Relaxed structures from a DFT study of an adlayer of CH3C on Si-terminated tetragonal WSi2(112)

They can include metastable forms and reference structures, such as a clean host or a free molecule. Learned potentials proposed many of the starting structures, and made any amorphous part.

A slab (C20H30Si60W24), relaxed in rev-vdW-DF2 with the first 48 atoms held:
134
Lattice="12.8777 0 0 -3.2607 9.6582 0 0 0 25" pbc="T T F"
Si 3.079 3.092 6
Si 9.518 3.092 6
Si -0.154 6.311 6
Si 6.285 6.311 6
Si 3.051 9.531 6
Si 9.49 9.531 6
Si 5.51 2.3 6.67
Si 11.949 2.3 6.67
Si 2.276 5.519 6.67
Si 8.715 5.519 6.67
Si -0.957 8.739 6.67
Si 5.482 8.739 6.67
W 1.479 1.485 7.322
W 7.918 1.485 7.322
W 4.685 4.705 7.322
W 11.124 4.705 7.322
W 1.451 7.924 7.322
W 7.89 7.924 7.322
Si 3.887 0.671 7.973
Si 10.326 0.671 7.973
Si 0.654 3.89 7.973
Si 7.093 3.89 7.973
Si 3.86 7.109 7.973
Si 10.299 7.109 7.973
Si 3.085 3.098 8.643
Si 9.524 3.098 8.643
Si -0.148 6.317 8.643
Si 6.29 6.317 8.643
Si 3.057 9.537 8.643
Si 9.496 9.537 8.643
W 5.493 2.283 9.294
W 11.932 2.283 9.294
W 2.26 5.503 9.294
W 8.699 5.503 9.294
W -0.973 8.722 9.294
W 5.465 8.722 9.294
Si 1.462 1.468 9.946
Si 7.901 1.468 9.946
Si 4.668 4.688 9.946
Si 11.107 4.688 9.946
Si 1.435 7.907 9.946
Si 7.874 7.907 9.946
Si 3.893 0.676 10.616
Si 10.332 0.676 10.616
Si 0.66 3.896 10.616
Si 7.099 3.896 10.616
Si 3.866 7.115 10.616
Si 10.304 7.115 10.616
W 9.521 3.087 11.18
W -0.14 6.321 11.195
W 6.326 6.307 11.328
W 3.067 9.545 11.345
W 3.067 3.119 11.35
W 9.49 9.549 11.385
Si 5.479 2.29 11.926
Si 2.213 5.531 11.899
Si 5.46 8.705 11.938
Si 11.879 2.314 11.995
Si 8.728 5.433 11.999
Si -0.961 8.687 12.014
Si 7.949 1.534 12.398
Si 11.154 4.762 12.448
Si 1.478 7.973 12.557
Si 4.652 4.707 12.718
Si 8.019 7.927 12.685
Si 1.482 1.559 12.774
W 3.916 0.67 13.182
W 10.242 0.709 13.203
W 0.573 3.986 13.18
W 10.385 6.999 13.216
W 3.906 7.057 13.235
W 7.058 3.881 13.256
Si 6.343 6.447 13.881
Si -0.014 0.067 14.099
Si 6.211 0.194 14.076
Si 2.778 3.596 14.134
Si 5.31 2.51 14.364
Si 1.724 6.14 14.39
Si 5.563 8.732 14.412
Si 8.763 2.331 14.517
Si 9.071 5.154 14.482
Si -0.523 8.519 14.565
Si 11.488 2.844 14.669
Si -0.796 5.726 14.715
C 3.369 5.366 14.809
C 11.574 1.019 15.027
C 3.641 2.175 14.979
C -2.332 8.431 15.024
C 3.836 8.54 15.003
C 6.978 1.99 15.079
C 7.347 5.476 15.065
C -0.205 4.068 15.346
C 9.835 3.61 15.384
C 0.392 7.031 15.439
H 4.89 4.45 16.02
C 4.096 5.21 16.124
C 11.082 0.584 16.407
H 2.269 1.256 16.379
C 3.29 1.675 16.369
H 9.018 7.74 16.422
C 10.087 7.992 16.407
H 7.602 9.162 16.443
H 4.573 6.124 16.479
C 3.528 8.309 16.484
C 6.913 2.036 16.629
C 0.582 3.862 16.618
C 7.116 5.631 16.574
H 2.938 7.404 16.649
H 3.964 0.861 16.683
H 10.133 1.086 16.663
H 0.896 2.81 16.708
H 1.494 4.477 16.673
H -2.264 7.074 16.72
H 6.585 6.574 16.8
C 10.028 3.818 16.903
H 3.431 4.848 16.93
H 2.947 9.14 16.912
H 5.913 1.812 17.029
H 7.204 3.023 17.006
H 6.528 4.831 17.044
C 0.514 7.205 16.965
H 7.616 1.305 17.061
H 3.333 2.467 17.14
H 10.52 4.785 17.109
H 8.071 5.688 17.115
H 4.442 8.216 17.098
H 11.806 0.814 17.211
H 0.847 8.221 17.233
H -2.608 8.754 17.188
H 10.655 3.043 17.367
H 9.07 3.82 17.442
H 1.225 6.502 17.423
H -0.022 4.107 17.511
H -0.451 7.046 17.471

A slab (C22H33Si60W24), relaxed in rev-vdW-DF2 with the first 48 atoms held:
139
Lattice="12.8777 0 0 -3.2607 9.6582 0 0 0 25" pbc="T T F"
Si 3.079 3.092 6
Si 9.518 3.092 6
Si -0.154 6.311 6
Si 6.285 6.311 6
Si 3.051 9.531 6
Si 9.49 9.531 6
Si 5.51 2.3 6.67
Si 11.949 2.3 6.67
Si 2.276 5.519 6.67
Si 8.715 5.519 6.67
Si -0.957 8.739 6.67
Si 5.482 8.739 6.67
W 1.479 1.485 7.322
W 7.918 1.485 7.322
W 4.685 4.705 7.322
W 11.124 4.705 7.322
W 1.451 7.924 7.322
W 7.89 7.924 7.322
Si 3.887 0.671 7.973
Si 10.326 0.671 7.973
Si 0.654 3.89 7.973
Si 7.093 3.89 7.973
Si 3.86 7.109 7.973
Si 10.299 7.109 7.973
Si 3.085 3.098 8.643
Si 9.524 3.098 8.643
Si -0.148 6.317 8.643
Si 6.29 6.317 8.643
Si 3.057 9.537 8.643
Si 9.496 9.537 8.643
W 5.493 2.283 9.294
W 11.932 2.283 9.294
W 2.26 5.503 9.294
W 8.699 5.503 9.294
W -0.973 8.722 9.294
W 5.465 8.722 9.294
Si 1.462 1.468 9.946
Si 7.901 1.468 9.946
Si 4.668 4.688 9.946
Si 11.107 4.688 9.946
Si 1.435 7.907 9.946
Si 7.874 7.907 9.946
Si 3.893 0.676 10.616
Si 10.332 0.676 10.616
Si 0.66 3.896 10.616
Si 7.099 3.896 10.616
Si 3.866 7.115 10.616
Si 10.304 7.115 10.616
W 9.517 3.108 11.232
W 6.28 6.324 11.187
W 3.085 3.093 11.314
W 3.054 9.543 11.305
W 9.521 9.532 11.335
W -0.147 6.304 11.356
Si 11.927 2.289 11.846
Si 5.503 2.306 11.935
Si 2.261 5.523 11.937
Si -0.966 8.697 11.886
Si 8.668 5.493 11.954
Si 5.485 8.685 11.971
Si 4.689 4.822 12.52
Si 7.903 7.978 12.531
Si 11.062 4.713 12.632
Si 7.991 1.642 12.676
Si 1.447 1.456 12.799
Si 1.499 7.881 12.84
W 10.322 0.68 13.118
W 3.957 0.638 13.2
W 0.751 3.86 13.206
W 6.988 4.096 13.19
W 10.278 7.042 13.28
W 3.878 7.13 13.271
Si 6.479 0.106 13.82
Si 3.143 3.164 13.86
Si -0.288 6.506 14.014
Si 12.489 0.189 14.056
Si 11.628 2.662 14.193
Si -1.098 8.945 14.278
Si 2.399 5.469 14.493
Si 8.078 6.14 14.455
Si 5.876 8.505 14.46
C 0.453 1.991 14.578
Si 5.922 2.285 14.562
C 0.587 8.311 14.556
Si 5.528 5.699 14.701
Si 8.848 3.559 14.783
C 4.131 2.161 15.021
C 10.072 2.161 14.981
C 0.656 5.298 15.026
C -2.699 8.601 15.033
C 4.143 8.76 15.038
C 9.495 5.303 15.247
C 6.696 7.048 15.428
C 7.177 3.202 15.556
C 3.892 5.575 15.553
C 1.015 1.895 15.98
H 1.969 7.543 16.012
C 1.103 8.21 15.971
H 1.603 0.976 16.106
H 1.669 2.731 16.23
C 10.112 1.602 16.407
H 1.404 9.184 16.364
H 10.905 0.846 16.531
C 3.998 1.97 16.535
C 0.425 4.904 16.482
C 10.025 8.427 16.541
C 3.95 9.054 16.533
H 9.154 1.115 16.64
H -0.347 4.131 16.599
C 10.167 5.354 16.605
H 6.796 0.41 16.676
H 0.214 1.864 16.738
H -1.942 6.124 16.699
H 0.336 7.803 16.654
H 3.307 1.17 16.83
H 10.658 4.394 16.823
H 9.355 7.605 16.788
C 6.775 3.876 16.856
H 5.712 4.147 16.931
C 6.955 7.385 16.904
H 4.971 1.713 16.991
H 3.658 2.892 17.034
H 1.337 4.506 16.951
C 3.715 5.887 17.028
H -1.893 8.221 17.043
H 7.433 8.369 17.011
H 9.61 9.33 17.016
H 7.368 4.776 17.07
H 0.117 5.765 17.097
H 3.299 8.367 17.08
H 4.912 9.049 17.062
H 10.268 2.377 17.181
H 2.751 6.346 17.291
H 9.442 5.519 17.424
H 7.601 6.652 17.41
H 4.514 6.502 17.456
H 6.028 7.431 17.488
H 3.747 4.925 17.571
H 6.985 3.168 17.682

A slab (C22H33Si60W24), relaxed in rev-vdW-DF2 with the first 48 atoms held:
139
Lattice="12.8777 0 0 -3.2607 9.6582 0 0 0 25" pbc="T T F"
Si 3.079 3.092 6
Si 9.518 3.092 6
Si -0.154 6.311 6
Si 6.285 6.311 6
Si 3.051 9.531 6
Si 9.49 9.531 6
Si 5.51 2.3 6.67
Si 11.949 2.3 6.67
Si 2.276 5.519 6.67
Si 8.715 5.519 6.67
Si -0.957 8.739 6.67
Si 5.482 8.739 6.67
W 1.479 1.485 7.322
W 7.918 1.485 7.322
W 4.685 4.705 7.322
W 11.124 4.705 7.322
W 1.451 7.924 7.322
W 7.89 7.924 7.322
Si 3.887 0.671 7.973
Si 10.326 0.671 7.973
Si 0.654 3.89 7.973
Si 7.093 3.89 7.973
Si 3.86 7.109 7.973
Si 10.299 7.109 7.973
Si 3.085 3.098 8.643
Si 9.524 3.098 8.643
Si -0.148 6.317 8.643
Si 6.29 6.317 8.643
Si 3.057 9.537 8.643
Si 9.496 9.537 8.643
W 5.493 2.283 9.294
W 11.932 2.283 9.294
W 2.26 5.503 9.294
W 8.699 5.503 9.294
W -0.973 8.722 9.294
W 5.465 8.722 9.294
Si 1.462 1.468 9.946
Si 7.901 1.468 9.946
Si 4.668 4.688 9.946
Si 11.107 4.688 9.946
Si 1.435 7.907 9.946
Si 7.874 7.907 9.946
Si 3.893 0.676 10.616
Si 10.332 0.676 10.616
Si 0.66 3.896 10.616
Si 7.099 3.896 10.616
Si 3.866 7.115 10.616
Si 10.304 7.115 10.616
W 9.517 3.108 11.232
W 6.28 6.324 11.187
W 3.084 3.093 11.314
W 3.054 9.543 11.305
W 9.521 9.533 11.335
W -0.147 6.304 11.356
Si 11.926 2.289 11.847
Si 5.503 2.305 11.935
Si 2.261 5.523 11.937
Si -0.966 8.697 11.886
Si 8.668 5.493 11.954
Si 5.485 8.685 11.972
Si 4.689 4.821 12.52
Si 7.904 7.978 12.531
Si 11.062 4.713 12.632
Si 7.991 1.641 12.677
Si 1.446 1.457 12.799
Si 1.499 7.881 12.839
W 10.322 0.68 13.118
W 3.957 0.639 13.201
W 0.751 3.861 13.206
W 6.989 4.096 13.19
W 10.278 7.041 13.28
W 3.879 7.13 13.272
Si 6.478 0.106 13.821
Si 3.143 3.164 13.859
Si -0.288 6.506 14.014
Si 12.489 0.188 14.056
Si 11.628 2.661 14.194
Si -1.099 8.945 14.276
Si 2.399 5.469 14.493
Si 8.077 6.14 14.454
Si 5.876 8.506 14.461
C 0.454 1.991 14.578
Si 5.923 2.286 14.562
C 0.586 8.311 14.554
Si 5.529 5.7 14.702
Si 8.848 3.559 14.781
C 4.132 2.163 15.022
C 10.072 2.162 14.982
C 0.656 5.299 15.027
C -2.698 8.602 15.033
C 4.143 8.761 15.039
C 9.496 5.304 15.244
C 6.696 7.049 15.428
C 7.178 3.203 15.556
C 3.892 5.581 15.552
C 1.018 1.896 15.978
H 1.969 7.549 16.011
C 1.101 8.213 15.969
H 1.606 0.976 16.104
H 1.672 2.731 16.228
C 10.11 1.601 16.408
H 1.397 9.189 16.362
H 10.915 0.859 16.538
C 4.001 1.977 16.537
C 0.428 4.904 16.484
C 10.029 8.429 16.542
C 3.957 9.057 16.535
H 9.159 1.098 16.633
H -0.34 4.129 16.603
C 10.171 5.351 16.6
H 6.853 0.434 16.675
H 0.218 1.864 16.738
H -1.943 6.125 16.697
H 0.334 7.804 16.652
H 3.305 1.183 16.835
H 10.669 4.393 16.81
H 9.363 7.605 16.791
C 6.776 3.878 16.856
H 5.712 4.15 16.93
C 6.965 7.38 16.904
H 4.973 1.716 16.991
H 3.668 2.904 17.032
H 1.343 4.51 16.951
C 3.715 5.904 17.025
H -1.887 8.229 17.044
H 7.428 8.371 17.014
H 9.611 9.331 17.017
H 7.368 4.779 17.068
H 0.118 5.764 17.099
H 3.268 8.406 17.078
H 4.913 9.004 17.071
H 10.246 2.378 17.183
H 2.743 6.345 17.288
H 9.447 5.506 17.423
H 4.502 6.541 17.441
H 7.63 6.655 17.396
H 6.045 7.403 17.5
H 3.77 4.948 17.578
H 6.985 3.172 17.682

A slab (C22H33Si60W24), relaxed in rev-vdW-DF2 with the first 48 atoms held:
139
Lattice="12.8777 0 0 -3.2607 9.6582 0 0 0 25" pbc="T T F"
Si 3.079 3.092 6
Si 9.518 3.092 6
Si -0.154 6.311 6
Si 6.285 6.311 6
Si 3.051 9.531 6
Si 9.49 9.531 6
Si 5.51 2.3 6.67
Si 11.949 2.3 6.67
Si 2.276 5.519 6.67
Si 8.715 5.519 6.67
Si -0.957 8.739 6.67
Si 5.482 8.739 6.67
W 1.479 1.485 7.322
W 7.918 1.485 7.322
W 4.685 4.705 7.322
W 11.124 4.705 7.322
W 1.451 7.924 7.322
W 7.89 7.924 7.322
Si 3.887 0.671 7.973
Si 10.326 0.671 7.973
Si 0.654 3.89 7.973
Si 7.093 3.89 7.973
Si 3.86 7.109 7.973
Si 10.299 7.109 7.973
Si 3.085 3.098 8.643
Si 9.524 3.098 8.643
Si -0.148 6.317 8.643
Si 6.29 6.317 8.643
Si 3.057 9.537 8.643
Si 9.496 9.537 8.643
W 5.493 2.283 9.294
W 11.932 2.283 9.294
W 2.26 5.503 9.294
W 8.699 5.503 9.294
W -0.973 8.722 9.294
W 5.465 8.722 9.294
Si 1.462 1.468 9.946
Si 7.901 1.468 9.946
Si 4.668 4.688 9.946
Si 11.107 4.688 9.946
Si 1.435 7.907 9.946
Si 7.874 7.907 9.946
Si 3.893 0.676 10.616
Si 10.332 0.676 10.616
Si 0.66 3.896 10.616
Si 7.099 3.896 10.616
Si 3.866 7.115 10.616
Si 10.304 7.115 10.616
W 9.512 3.093 11.177
W 3.068 3.082 11.324
W -0.12 6.33 11.291
W 3.054 9.537 11.323
W 6.302 6.338 11.358
W 9.476 9.506 11.352
Si -0.962 8.716 11.916
Si 5.478 2.272 11.956
Si 11.864 2.322 11.965
Si 8.726 5.446 11.961
Si 2.288 5.519 12.002
Si 5.479 8.758 11.962
Si 11.165 4.721 12.466
Si 7.973 1.582 12.571
Si 4.739 4.774 12.552
Si 1.282 1.438 12.688
Si 7.893 7.937 12.687
Si 1.516 7.884 12.798
W 0.651 3.905 13.134
W 3.894 0.68 13.228
W 10.284 0.719 13.163
W 7.08 3.902 13.178
W 10.351 6.991 13.162
W 3.894 7.173 13.21
Si -0.216 6.355 13.939
Si 3.148 9.653 13.906
Si 2.697 2.798 14.044
Si 6.507 6.383 14.05
Si 9.272 9.477 14.101
Si -1.129 8.732 14.433
C 2.046 0.974 14.488
Si 11.564 2.782 14.475
Si 5.249 2.91 14.51
Si 9.219 5.083 14.456
C 0.602 8.162 14.525
Si 2.659 5.364 14.556
Si 5.473 9.104 14.684
Si 8.79 2.242 14.771
C 5.338 1.109 14.959
C 7.476 5.145 15.036
C 0.831 5.199 14.985
C 5.25 7.303 15.029
C 11.681 1.074 15.083
C -2.721 8.168 15.089
C 3.668 3.776 15.309
C 10.03 3.586 15.356
C 8.414 0.79 15.905
C 1.148 8.017 15.932
C 1.689 1.277 15.958
H 2.248 7.975 15.965
H 1.075 2.185 16.056
H 1.126 0.45 16.406
C 7.068 4.745 16.441
C 0.289 4.87 16.375
H 0.782 7.095 16.389
C 9.797 7.609 16.448
C 11.349 0.699 16.51
C 5.372 0.996 16.489
H 5.984 4.609 16.549
H -0.742 5.229 16.497
C 4.918 7.033 16.489
H 8.779 7.184 16.466
H 2.601 1.409 16.55
H 0.27 3.788 16.59
H 0.792 8.825 16.575
H 7.723 9.323 16.622
H 7.524 3.775 16.702
H 4.557 6.016 16.657
H 10.497 6.796 16.708
C 3.455 3.713 16.836
H 4.113 7.706 16.825
H 5.875 0.101 16.854
H 4.369 0.995 16.939
H 10.578 1.359 16.911
H 5.91 1.854 16.925
C 10.159 3.802 16.896
H 2.395 3.748 17.116
H 12.227 0.815 17.17
H 10.086 4.862 17.184
H 0.881 5.338 17.182
H 7.395 5.472 17.206
H 5.781 7.201 17.158
H 3.881 2.815 17.294
H 11.108 3.426 17.3
H 3.939 4.562 17.345
H 9.858 8.354 17.259
C 8.287 0.713 17.407
H 9.361 3.284 17.447
H 4.29 9.619 17.726
H 9.228 0.402 17.89
H 7.988 1.669 17.865

A slab (C22H33Si60W24), relaxed in rev-vdW-DF2 with the first 48 atoms held:
139
Lattice="12.8777 0 0 -3.2607 9.6582 0 0 0 25" pbc="T T F"
Si 3.079 3.092 6
Si 9.518 3.092 6
Si -0.154 6.311 6
Si 6.285 6.311 6
Si 3.051 9.531 6
Si 9.49 9.531 6
Si 5.51 2.3 6.67
Si 11.949 2.3 6.67
Si 2.276 5.519 6.67
Si 8.715 5.519 6.67
Si -0.957 8.739 6.67
Si 5.482 8.739 6.67
W 1.479 1.485 7.322
W 7.918 1.485 7.322
W 4.685 4.705 7.322
W 11.124 4.705 7.322
W 1.451 7.924 7.322
W 7.89 7.924 7.322
Si 3.887 0.671 7.973
Si 10.326 0.671 7.973
Si 0.654 3.89 7.973
Si 7.093 3.89 7.973
Si 3.86 7.109 7.973
Si 10.299 7.109 7.973
Si 3.085 3.098 8.643
Si 9.524 3.098 8.643
Si -0.148 6.317 8.643
Si 6.29 6.317 8.643
Si 3.057 9.537 8.643
Si 9.496 9.537 8.643
W 5.493 2.283 9.294
W 11.932 2.283 9.294
W 2.26 5.503 9.294
W 8.699 5.503 9.294
W -0.973 8.722 9.294
W 5.465 8.722 9.294
Si 1.462 1.468 9.946
Si 7.901 1.468 9.946
Si 4.668 4.688 9.946
Si 11.107 4.688 9.946
Si 1.435 7.907 9.946
Si 7.874 7.907 9.946
Si 3.893 0.676 10.616
Si 10.332 0.676 10.616
Si 0.66 3.896 10.616
Si 7.099 3.896 10.616
Si 3.866 7.115 10.616
Si 10.304 7.115 10.616
W 6.288 6.323 11.185
W 9.523 3.121 11.336
W -0.148 6.307 11.329
W 3.061 9.537 11.345
W 9.518 9.538 11.333
W 3.093 3.097 11.384
Si 5.484 2.3 11.932
Si 11.958 2.28 11.853
Si 2.265 5.518 11.945
Si 8.652 5.529 11.886
Si -0.975 8.701 11.885
Si 5.504 8.69 11.956
Si 4.713 4.845 12.549
Si 7.888 7.974 12.536
Si 11.11 4.729 12.617
Si 7.969 1.563 12.706
Si 1.502 1.477 12.791
Si 1.478 7.869 12.809
W 10.331 0.679 13.138
W 3.948 0.575 13.177
W 0.752 3.885 13.21
W 7.031 3.985 13.152
W 10.264 7.056 13.242
W 3.855 7.159 13.194
Si 6.47 0.112 13.917
Si 12.532 0.173 13.99
Si -0.324 6.508 13.985
Si 3.146 3.418 14.125
Si 11.734 2.592 14.211
Si 9.247 3.689 14.173
Si 8.011 6.084 14.327
Si -1.093 8.915 14.297
Si 5.866 8.421 14.436
Si 5.729 2.261 14.504
Si 2.342 5.738 14.537
C 0.572 1.969 14.566
C 0.586 8.258 14.572
C 3.914 1.968 14.916
C 10.113 2.214 14.946
Si 5.557 5.198 14.933
C 9.635 5.435 14.923
C 0.619 5.309 15.003
C -2.715 8.589 15.011
C 4.101 8.58 15.002
C 6.491 3.648 15.432
C 6.557 6.802 15.358
C 3.755 4.976 15.469
C 1.045 1.84 16.002
C 1.051 8.096 16.004
H 1.863 7.359 16.108
H 1.528 0.872 16.184
H 1.766 2.61 16.282
C 10.213 5.419 16.329
C 4.03 1.651 16.413
C 10.035 1.661 16.363
C 0.359 4.859 16.433
H 1.418 9.027 16.427
H 9.101 1.095 16.502
H -0.468 4.141 16.501
H -1.808 6.086 16.453
C 9.836 8.405 16.487
C 3.945 8.697 16.529
H 10.855 0.948 16.55
H 10.549 4.407 16.6
H 9.056 7.653 16.625
H 5.033 1.258 16.674
H 0.201 1.907 16.71
C 7.285 3.484 16.709
H 0.227 7.743 16.651
H 3.317 0.887 16.753
H 7.802 2.518 16.752
H 3.281 9.525 16.823
H 8.036 4.271 16.869
H 1.229 4.356 16.86
C 6.716 7.036 16.881
H 9.461 9.335 16.942
H 3.897 2.534 17.046
C 3.692 4.899 17.01
H 3.563 7.79 17.017
H 4.911 8.918 17.005
H 0.124 5.697 17.108
H 9.478 5.71 17.097
H 7.094 8.042 17.123
H -2.173 8.087 17.085
H 10.074 2.433 17.152
H 7.398 6.305 17.343
H 2.939 4.196 17.392
H 4.659 4.597 17.444
H 3.433 5.88 17.445
H 5.751 6.927 17.396
H 6.608 3.515 17.583

A slab (C24H36Si60W24), relaxed in rev-vdW-DF2 with the first 48 atoms held:
144
Lattice="12.8777 0 0 -3.2607 9.6582 0 0 0 25" pbc="T T F"
Si 3.079 3.092 6
Si 9.518 3.092 6
Si -0.154 6.311 6
Si 6.285 6.311 6
Si 3.051 9.531 6
Si 9.49 9.531 6
Si 5.51 2.3 6.67
Si 11.949 2.3 6.67
Si 2.276 5.519 6.67
Si 8.715 5.519 6.67
Si -0.957 8.739 6.67
Si 5.482 8.739 6.67
W 1.479 1.485 7.322
W 7.918 1.485 7.322
W 4.685 4.705 7.322
W 11.124 4.705 7.322
W 1.451 7.924 7.322
W 7.89 7.924 7.322
Si 3.887 0.671 7.973
Si 10.326 0.671 7.973
Si 0.654 3.89 7.973
Si 7.093 3.89 7.973
Si 3.86 7.109 7.973
Si 10.299 7.109 7.973
Si 3.085 3.098 8.643
Si 9.524 3.098 8.643
Si -0.148 6.317 8.643
Si 6.29 6.317 8.643
Si 3.057 9.537 8.643
Si 9.496 9.537 8.643
W 5.493 2.283 9.294
W 11.932 2.283 9.294
W 2.26 5.503 9.294
W 8.699 5.503 9.294
W -0.973 8.722 9.294
W 5.465 8.722 9.294
Si 1.462 1.468 9.946
Si 7.901 1.468 9.946
Si 4.668 4.688 9.946
Si 11.107 4.688 9.946
Si 1.435 7.907 9.946
Si 7.874 7.907 9.946
Si 3.893 0.676 10.616
Si 10.332 0.676 10.616
Si 0.66 3.896 10.616
Si 7.099 3.896 10.616
Si 3.866 7.115 10.616
Si 10.304 7.115 10.616
W 3.089 3.094 11.359
W 9.528 3.095 11.359
W -0.144 6.314 11.359
W 6.295 6.314 11.359
W 3.062 9.533 11.359
W 9.5 9.533 11.359
Si 5.506 2.279 11.832
Si 11.945 2.278 11.833
Si 2.273 5.498 11.832
Si 8.711 5.498 11.832
Si -0.961 8.717 11.832
Si 5.478 8.717 11.833
Si 1.486 1.487 12.723
Si 7.925 1.487 12.722
Si 4.692 4.706 12.723
Si 11.131 4.707 12.723
Si 1.459 7.926 12.723
Si 7.897 7.926 12.723
W 3.928 0.658 13.18
W 10.367 0.658 13.18
W 0.695 3.877 13.179
W 7.134 3.877 13.179
W 3.9 7.096 13.179
W 10.34 7.097 13.179
Si 6.196 0.153 13.989
Si 12.635 0.153 13.99
Si 2.963 3.372 13.989
Si 9.402 3.373 13.99
Si -0.27 6.592 13.99
Si 6.168 6.592 13.989
Si 5.404 2.52 14.226
Si 11.843 2.52 14.226
Si 2.171 5.739 14.226
Si 8.61 5.74 14.226
Si -1.062 8.959 14.226
Si 5.376 8.959 14.226
C 0.647 1.908 14.544
C 7.086 1.908 14.543
C 3.852 5.128 14.544
C 10.292 5.128 14.544
C 0.619 8.347 14.544
C 7.058 8.347 14.544
C 10.29 2.15 15.049
C 0.618 5.368 15.049
C 7.056 5.368 15.049
C -2.616 8.588 15.049
C 3.823 8.588 15.049
C 3.851 2.15 15.05
C 1.123 1.794 15.973
C 7.56 1.793 15.973
C 4.327 5.014 15.974
C 10.766 5.017 15.974
C 1.095 8.232 15.974
C 7.532 8.233 15.974
H 1.806 0.95 16.101
H 8.246 0.951 16.099
H 5.01 4.169 16.101
H 11.445 4.169 16.103
H 1.778 7.388 16.1
H 8.217 7.389 16.102
H 1.632 2.695 16.322
H 8.066 2.694 16.324
H -1.598 5.915 16.32
H 4.837 5.914 16.323
H 1.604 9.133 16.322
H 8.04 9.134 16.323
C 3.948 1.861 16.555
C 10.387 1.863 16.554
C 0.715 5.077 16.553
C 7.153 5.078 16.552
C -2.518 8.3 16.553
C 3.92 8.299 16.554
H 0.29 1.606 16.671
H 6.728 1.599 16.669
H 3.494 4.825 16.672
H 9.933 4.834 16.672
H 0.263 8.044 16.672
H 6.699 8.044 16.671
H 3.426 0.947 16.863
H 9.86 0.952 16.864
H 4.989 1.728 16.884
H 11.427 1.724 16.883
H 0.185 4.167 16.861
H 6.625 4.168 16.86
H 1.756 4.933 16.879
H 8.194 4.936 16.88
H 3.396 7.386 16.861
H 9.831 7.39 16.863
H -1.478 8.16 16.881
H 4.961 8.163 16.882
H 3.539 2.679 17.167
H 9.983 2.685 17.165
H 0.316 5.899 17.166
H 6.752 5.899 17.166
H -2.921 9.122 17.165
H 3.514 9.118 17.166

A slab (C24H36Si60W24), relaxed in rev-vdW-DF2 with the first 48 atoms held:
144
Lattice="12.8777 0 0 -3.2607 9.6582 0 0 0 25" pbc="T T F"
Si 3.079 3.092 6
Si 9.518 3.092 6
Si -0.154 6.311 6
Si 6.285 6.311 6
Si 3.051 9.531 6
Si 9.49 9.531 6
Si 5.51 2.3 6.67
Si 11.949 2.3 6.67
Si 2.276 5.519 6.67
Si 8.715 5.519 6.67
Si -0.957 8.739 6.67
Si 5.482 8.739 6.67
W 1.479 1.485 7.322
W 7.918 1.485 7.322
W 4.685 4.705 7.322
W 11.124 4.705 7.322
W 1.451 7.924 7.322
W 7.89 7.924 7.322
Si 3.887 0.671 7.973
Si 10.326 0.671 7.973
Si 0.654 3.89 7.973
Si 7.093 3.89 7.973
Si 3.86 7.109 7.973
Si 10.299 7.109 7.973
Si 3.085 3.098 8.643
Si 9.524 3.098 8.643
Si -0.148 6.317 8.643
Si 6.29 6.317 8.643
Si 3.057 9.537 8.643
Si 9.496 9.537 8.643
W 5.493 2.283 9.294
W 11.932 2.283 9.294
W 2.26 5.503 9.294
W 8.699 5.503 9.294
W -0.973 8.722 9.294
W 5.465 8.722 9.294
Si 1.462 1.468 9.946
Si 7.901 1.468 9.946
Si 4.668 4.688 9.946
Si 11.107 4.688 9.946
Si 1.435 7.907 9.946
Si 7.874 7.907 9.946
Si 3.893 0.676 10.616
Si 10.332 0.676 10.616
Si 0.66 3.896 10.616
Si 7.099 3.896 10.616
Si 3.866 7.115 10.616
Si 10.304 7.115 10.616
W 6.286 6.315 11.187
W -0.162 6.274 11.318
W 3.076 9.561 11.286
W 9.52 9.564 11.305
W 3.082 3.09 11.361
W 9.478 3.082 11.437
Si 5.496 2.314 11.938
Si 11.965 2.309 11.877
Si 2.248 5.473 11.992
Si 8.602 5.504 11.991
Si -0.97 8.718 11.952
Si 5.492 8.682 11.953
Si 4.675 4.777 12.391
Si 1.5 7.963 12.483
Si 7.913 7.971 12.471
Si 10.919 4.72 12.682
Si 7.961 1.398 12.754
Si 1.589 1.469 12.81
W 3.956 0.599 13.139
W 3.861 7.095 13.114
W 10.256 7.152 13.133
W 10.393 0.59 13.158
W 0.739 3.922 13.305
W 6.998 3.947 13.355
Si 12.694 0.008 13.934
Si 2.96 9.541 13.914
Si -0.462 6.097 13.957
Si 11.806 2.414 14.268
Si 9.312 3.208 14.257
Si 5.391 2.254 14.398
Si 5.537 5.851 14.428
C 7.163 1.813 14.501
C 0.658 1.859 14.501
C -1.136 4.334 14.461
Si 8.215 6.166 14.485
Si 5.814 8.481 14.466
Si -0.61 8.6 14.487
Si 3.232 3.459 14.553
Si 2.02 6.215 14.607
C 5.163 4.093 14.946
C -2.415 8.493 14.963
C 4.015 8.459 14.966
C 10.293 1.869 15.098
C 3.816 1.749 15.157
C 8.523 4.538 15.233
C 0.413 7.125 15.263
C 2.09 4.585 15.419
C 6.695 6.998 15.381
C -1.454 4.636 15.93
H 8.209 0.668 16.002
C 7.504 1.495 15.955
C 0.913 1.785 16.003
H 10.726 5.475 16.014
H 1.906 2.095 16.29
C 9.905 8.128 16.339
H 0.774 0.768 16.381
H 10.983 3.777 16.446
C 3.593 8.029 16.366
H 8.837 8.366 16.401
H 4.67 0.329 16.538
C 3.798 1.002 16.485
H 6.607 1.158 16.504
C 10.475 1.314 16.509
H 7.916 2.336 16.504
H 0.205 2.428 16.549
C 5.239 4.001 16.505
H -0.539 4.904 16.457
H 2.503 8.075 16.504
H 2.914 0.358 16.634
H 11.427 0.765 16.571
H 3.899 6.99 16.591
H 10.006 7.059 16.582
H 9.704 0.596 16.819
C 8.476 4.411 16.763
C 0.189 7.155 16.789
H 5.867 3.183 16.884
H 4.239 3.851 16.926
C 1.903 4.397 16.934
H 5.612 4.94 16.936
C 6.741 7.234 16.908
H 9.037 3.548 17.145
H -0.869 7.12 17.07
H 6.997 8.277 17.149
H 7.473 4.364 17.195
H 8.968 5.288 17.215
H 0.595 8.089 17.21
H -2.479 8.677 17.163
H 4.033 8.672 17.151
H 10.507 2.091 17.295
H 2.401 3.502 17.328
H 0.867 4.327 17.293
H 0.691 6.344 17.32
H 3.852 1.671 17.365
H 7.48 6.608 17.422
H 5.77 7.044 17.387
H 2.371 5.251 17.454
